Relaxed surfaces of Ni5Ga6 (P-3m1)

Miller indices refer to the conventional cell with roughly a = 4.0 Å, c = 9.8 Å. A slab's termination, or an adsorbate's site, needn't be the most stable one. Unless it was free, the lattice is the bulk crystal's, which may come from another functional.

A (01-13) slab with Ga4Ni5 beyond the crystal's formula (Ga58Ni50), relaxed in r2SCAN:
108
Lattice="8.0863 0 0 -2.0216 14.4122 0 0 0 25.3923" pbc="T T F"
Ga 2.022 4.524 7.108
Ni 0.103 3.148 7.307
Ni 3.941 3.151 7.308
Ga 6.065 4.307 7.261
Ga 2.022 1.699 7.487
Ga 6.066 7.145 7.544
Ga 2.022 7.165 7.547
Ni -0.018 5.745 7.704
Ni 4.062 5.748 7.705
Ga 2.023 9.904 7.942
Ga 6.066 9.901 7.949
Ni -0.001 8.478 8.045
Ni 4.047 8.474 8.047
Ga 2.014 12.669 8.243
Ga 6.076 12.666 8.246
Ni 4.044 11.243 8.38
Ni 0.002 11.252 8.373
Ga 4.303 1.131 8.594
Ga 7.83 1.132 8.596
Ni 0.002 13.961 8.659
Ni 4.045 13.876 8.756
Ga -0.004 4.011 9.451
Ga 4.048 4.013 9.452
Ni 2.022 5.509 9.531
Ni 6.065 5.527 9.536
Ga 0.002 6.796 9.822
Ga 4.042 6.796 9.827
Ni 2.019 8.201 10.036
Ni 6.068 8.208 10.039
Ga 4.042 9.646 10.14
Ga 0.002 9.655 10.141
Ni 2.017 11.018 10.367
Ni 6.072 11.012 10.377
Ga 0 12.431 10.519
Ga 4.045 12.383 10.562
Ni 2.024 13.91 10.608
Ni 6.064 13.909 10.607
Ga 2.023 0.904 10.651
Ga 6.066 0.883 10.749
Ni -0.001 2.208 11.061
Ni 4.047 2.207 11.058
Ga 2.022 3.748 11.174
Ga 6.066 3.754 11.173
Ga 2.021 6.461 11.8
Ga 6.063 6.469 11.805
Ni 0.002 8.004 11.904
Ni 4.04 8.005 11.91
Ga 2.017 9.325 12.23
Ga 6.069 9.321 12.235
Ni 4.043 10.712 12.443
Ni -0.001 10.74 12.46
Ga 2.013 12.207 12.517
Ga 6.073 12.208 12.52
Ni 0 13.586 12.696
Ni 4.043 13.586 12.696
Ga 0.008 0.553 12.875
Ga 4.035 0.552 12.873
Ni 2.022 2.02 12.932
Ni 6.065 2.048 12.95
Ga 0.005 3.435 13.162
Ga 4.039 3.439 13.157
Ni 2.02 4.756 13.489
Ni 6.068 4.755 13.482
Ga 0 6.299 13.593
Ga 4.044 6.291 13.588
Ga -0.001 9.012 14.218
Ga 4.042 9.006 14.219
Ni 2.023 10.552 14.332
Ni 6.061 10.553 14.334
Ga 4.042 11.877 14.644
Ga -0.001 11.857 14.741
Ga 6.063 0.377 14.83
Ni 2.022 13.263 14.785
Ni 6.062 13.263 14.785
Ga 2.021 0.33 14.873
Ni 0.005 1.742 15.025
Ni 4.036 1.748 15.015
Ga 2.019 3.106 15.251
Ga 6.066 3.114 15.253
Ni 0.002 4.559 15.356
Ni 4.04 4.552 15.353
Ga 2.019 5.965 15.571
Ga 6.066 5.964 15.565
Ni 4.042 7.233 15.856
Ni -0.001 7.251 15.861
Ga 2.026 8.749 15.942
Ga 6.06 8.747 15.94
Ni 4.041 13.297 16.636
Ni -0.002 13.211 16.734
Ga 2.278 11.628 16.796
Ga 5.805 11.629 16.799
Ni 2.019 1.508 17.019
Ni 6.064 1.517 17.012
Ga 0.008 0.092 17.149
Ga 4.032 0.095 17.146
Ni 2.023 4.283 17.348
Ni 6.061 4.286 17.345
Ga 4.042 2.859 17.443
Ga -0.002 2.856 17.451
Ni 2.039 7.016 17.688
Ni 6.046 7.012 17.687
Ga 0 5.595 17.846
Ga 4.042 5.615 17.848
Ga -0.001 11.061 17.905
Ga 4.043 8.453 18.131
Ni 1.918 9.612 18.086
Ni 6.167 9.61 18.084
Ga 0 8.237 18.284

A (01-13) slab with Ga2Ni3 beyond the crystal's formula (Ga56Ni48), relaxed in r2SCAN:
104
Lattice="4.0431 0 0 0 28.8244 0 0 0 26.5865" pbc="T T F"
Ga 0 4.574 6.988
Ni 2.022 3.354 7.253
Ga 0 7.311 7.395
Ni 2.022 5.952 7.524
Ga 0 10.06 7.704
Ni 2.022 8.667 7.844
Ni 2.022 11.321 8.182
Ga 0 12.79 8.231
Ga 2.022 1.435 8.706
Ni 0 2.875 8.846
Ga 0 16.159 8.897
Ga 0 18.901 8.91
Ni 2.022 17.56 8.986
Ga 2.022 4.227 9.33
Ga 0 21.607 9.325
Ni 0 5.644 9.498
Ni 2.022 20.189 9.489
Ga 2.022 7.066 9.611
Ga 0 24.322 9.719
Ni 2.022 22.906 9.825
Ni 0 8.421 9.877
Ga 2.022 9.824 10.001
Ga 0 27.063 9.986
Ga 2.022 12.761 10.1
Ni 2.022 25.655 10.086
Ni 0 11.235 10.215
Ni 0 14.137 10.337
Ni 2.022 28.398 10.368
Ga 0 1.078 10.473
Ga 2.022 15.648 10.485
Ga 0 3.797 11.155
Ga 2.022 18.453 11.182
Ni 0 19.979 11.288
Ni 2.022 5.41 11.379
Ga 2.022 21.256 11.622
Ga 0 6.693 11.704
Ni 2.022 8.121 11.882
Ni 0 22.688 11.862
Ga 2.022 24.104 11.913
Ga 0 9.626 12.029
Ni 2.022 11.063 12.123
Ni 0 25.438 12.223
Ga 2.022 26.822 12.229
Ga 0 12.468 12.291
Ni 2.022 13.94 12.278
Ni 0 28.25 12.361
Ga 2.022 0.849 12.46
Ga 0 15.329 12.51
Ni 2.022 16.665 12.819
Ni 0 2.134 12.878
Ga 0 18.216 12.917
Ga 2.022 3.684 13.004
Ga 0 20.936 13.583
Ga 2.022 6.404 13.669
Ni 2.022 22.487 13.709
Ni 0 7.956 13.767
Ga 2.022 9.291 14.077
Ga 0 23.772 14.126
Ni 2.022 25.194 14.226
Ni 0 10.68 14.309
Ga 2.022 12.152 14.295
Ga 0 26.623 14.357
Ni 2.022 28.007 14.364
Ni 0 13.557 14.464
Ga 2.022 14.994 14.557
Ga 0 0.516 14.674
Ni 2.022 1.932 14.724
Ni 0 16.5 14.705
Ga 2.022 17.928 14.883
Ga 0 3.365 14.965
Ni 0 19.21 15.208
Ni 2.022 4.641 15.299
Ga 0 6.167 15.404
Ga 2.022 20.824 15.431
Ga 0 8.973 16.101
Ga 2.022 23.542 16.114
Ni 2.022 10.484 16.25
Ni 0 25.047 16.219
Ni 2.022 13.386 16.371
Ga 0 11.859 16.486
Ni 0 27.79 16.501
Ga 0 14.797 16.586
Ga 2.022 26.382 16.6
Ni 2.022 16.199 16.71
Ni 0 1.714 16.761
Ga 2.022 0.298 16.868
Ga 0 17.555 16.976
Ni 0 4.431 17.098
Ni 2.022 18.977 17.089
Ga 2.022 3.013 17.262
Ga 0 20.394 17.257
Ni 0 7.06 17.601
Ga 2.022 5.719 17.676
Ga 2.022 8.462 17.69
Ni 2.022 21.745 17.741
Ga 0 23.186 17.881
Ga 2.022 11.83 18.355
Ni 0 13.299 18.404
Ni 0 15.953 18.742
Ga 2.022 14.56 18.883
Ni 0 18.668 19.063
Ga 2.022 17.309 19.192
Ni 0 21.266 19.334
Ga 2.022 20.047 19.598
